Relaxed crystal structures

Ba6N3Br2Cl (P-3m1), relaxed in r2SCAN+rVV10:
{"group": "P-3m1", "cell": {"a": 4.098, "c": 23.329}, "sites": [["Ba", "2c", 0, 0, 0.2754], ["Ba", "2d", "1/3", "2/3", 0.0628], ["Ba", "2d", "1/3", "2/3", 0.599], ["N", "1a", 0, 0, 0], ["N", "2d", "1/3", "2/3", 0.3382], ["Br", "2d", "1/3", "2/3", 0.8309], ["Cl", "1b", 0, 0, 0.5]]}

Ba2NI (P-3m1), relaxed in r2SCAN+rVV10:
{"group": "P-3m1", "cell": {"a": 4.119, "c": 8.338}, "sites": [["Ba", "2d", "1/3", "2/3", 0.1753], ["N", "1a", 0, 0, 0], ["I", "1b", 0, 0, 0.5]]}

Ba2NBr (P-3m1), relaxed in r2SCAN+rVV10:
{"group": "P-3m1", "cell": {"a": 4.035, "c": 7.948}, "sites": [["Ba", "2d", "1/3", "2/3", 0.187], ["N", "1a", 0, 0, 0], ["Br", "1b", 0, 0, 0.5]]}

Ba2AuN (P-3m1), relaxed in r2SCAN+rVV10:
{"group": "P-3m1", "cell": {"a": 3.99, "c": 7.923}, "sites": [["Ba", "2d", "1/3", "2/3", 0.1895], ["N", "1a", 0, 0, 0], ["Au", "1b", 0, 0, 0.5]]}

Cs3Au2N3 (P-3m1), relaxed in r2SCAN+rVV10:
{"group": "P-3m1", "cell": {"a": 5.768, "c": 8.401}, "sites": [["Cs", "1b", 0, 0, 0.5], ["Cs", "2d", "1/3", "2/3", 0.8092], ["Au", "2d", "1/3", "2/3", 0.355], ["N", "1a", 0, 0, 0], ["N", "2c", 0, 0, 0.1403]]}

Tl2CN2 (P-3m1), relaxed in r2SCAN+rVV10:
{"group": "P-3m1", "cell": {"a": 3.738, "c": 8.493}, "sites": [["Tl", "2d", "1/3", "2/3", 0.3057], ["C", "1a", 0, 0, 0], ["N", "2c", 0, 0, 0.1448]]}

TlY(CN2)2 (P-3m1), relaxed in r2SCAN+rVV10:
{"group": "P-3m1", "cell": {"a": 3.674, "c": 10.996}, "sites": [["Y", "1a", 0, 0, 0], ["Tl", "1b", 0, 0, 0.5], ["N", "2d", "1/3", "2/3", 0.1015], ["C", "2d", "1/3", "2/3", 0.2188], ["N", "2d", "1/3", "2/3", 0.3265]]}

K3Au(N3)2 (P-3m1), relaxed in r2SCAN+rVV10:
{"group": "P-3m1", "cell": {"a": 4.2, "c": 14.954}, "sites": [["Au", "1a", 0, 0, 0], ["K", "2d", "1/3", "2/3", 0.1439], ["K", "1b", 0, 0, 0.5], ["N", "2d", "1/3", "2/3", 0.7568], ["N", "2d", "1/3", "2/3", 0.6782], ["N", "2d", "1/3", "2/3", 0.5996]]}

Na3Au(N3)2 (P-3m1), relaxed in r2SCAN+rVV10:
{"group": "P-3m1", "cell": {"a": 3.614, "c": 14.155}, "sites": [["Au", "1a", 0, 0, 0], ["Na", "2d", "1/3", "2/3", 0.1436], ["Na", "1b", 0, 0, 0.5], ["N", "2d", "1/3", "2/3", 0.7614], ["N", "2d", "1/3", "2/3", 0.6784], ["N", "2d", "1/3", "2/3", 0.5955]]}

Rb2La(N3)Te2 (P-3m1), relaxed in r2SCAN+rVV10:
{"group": "P-3m1", "cell": {"a": 4.659, "c": 13.712}, "sites": [["La", "1a", 0, 0, 0], ["Te", "2d", "1/3", "2/3", 0.1309], ["Rb", "2d", "1/3", "2/3", 0.6894], ["N", "1b", 0, 0, 0.5], ["N", "2c", 0, 0, 0.4141]]}

Cs2La(N3)Te2 (P-3m1), relaxed in r2SCAN:
{"group": "P-3m1", "cell": {"a": 4.772, "c": 14.55}, "sites": [["La", "1a", 0, 0, 0], ["Te", "2d", "1/3", "2/3", 0.1204], ["Cs", "2d", "1/3", "2/3", 0.6936], ["N", "1b", 0, 0, 0.5], ["N", "2c", 0, 0, 0.4191]]}

Cs2Ac(N3)Te2 (P-3m1), relaxed in r2SCAN+rVV10:
{"group": "P-3m1", "cell": {"a": 4.846, "c": 14.342}, "sites": [["Ac", "1a", 0, 0, 0], ["Te", "2d", "1/3", "2/3", 0.1277], ["Cs", "2d", "1/3", "2/3", 0.6887], ["N", "1b", 0, 0, 0.5], ["N", "2c", 0, 0, 0.4179]]}

K3Au(CN)2 (P-3m1), relaxed in r2SCAN:
{"group": "P-3m1", "cell": {"a": 4.369, "c": 12.809}, "sites": [["Au", "1a", 0, 0, 0], ["K", "2d", "1/3", "2/3", 0.1652], ["K", "1b", 0, 0, 0.5], ["C", "2d", "1/3", "2/3", 0.7032], ["N", "2d", "1/3", "2/3", 0.612]]}

Sr3(CN2)2Te (P-3m1), relaxed in r2SCAN:
{"group": "P-3m1", "cell": {"a": 4.189, "c": 13.955}, "sites": [["Te", "1a", 0, 0, 0], ["Sr", "2d", "1/3", "2/3", 0.153], ["Sr", "1b", 0, 0, 0.5], ["N", "2d", "1/3", "2/3", 0.7625], ["C", "2d", "1/3", "2/3", 0.6741], ["N", "2d", "1/3", "2/3", 0.5858]]}

Ba3(CN2)2Te (P-3m1), relaxed in r2SCAN:
{"group": "P-3m1", "cell": {"a": 4.487, "c": 14.259}, "sites": [["Te", "1a", 0, 0, 0], ["Ba", "2d", "1/3", "2/3", 0.1568], ["Ba", "1b", 0, 0, 0.5], ["N", "2d", "1/3", "2/3", 0.7592], ["C", "2d", "1/3", "2/3", 0.6726], ["N", "2d", "1/3", "2/3", 0.5861]]}

K4Au(N3)2Cl (P-3m1), relaxed in r2SCAN+rVV10:
{"group": "P-3m1", "cell": {"a": 4.252, "c": 18.565}, "sites": [["Au", "1a", 0, 0, 0], ["Cl", "1b", 0, 0, 0.5], ["K", "2d", "1/3", "2/3", 0.1148], ["K", "2d", "1/3", "2/3", 0.399], ["N", "2d", "1/3", "2/3", 0.8065], ["N", "2d", "1/3", "2/3", 0.7431], ["N", "2d", "1/3", "2/3", 0.6797]]}
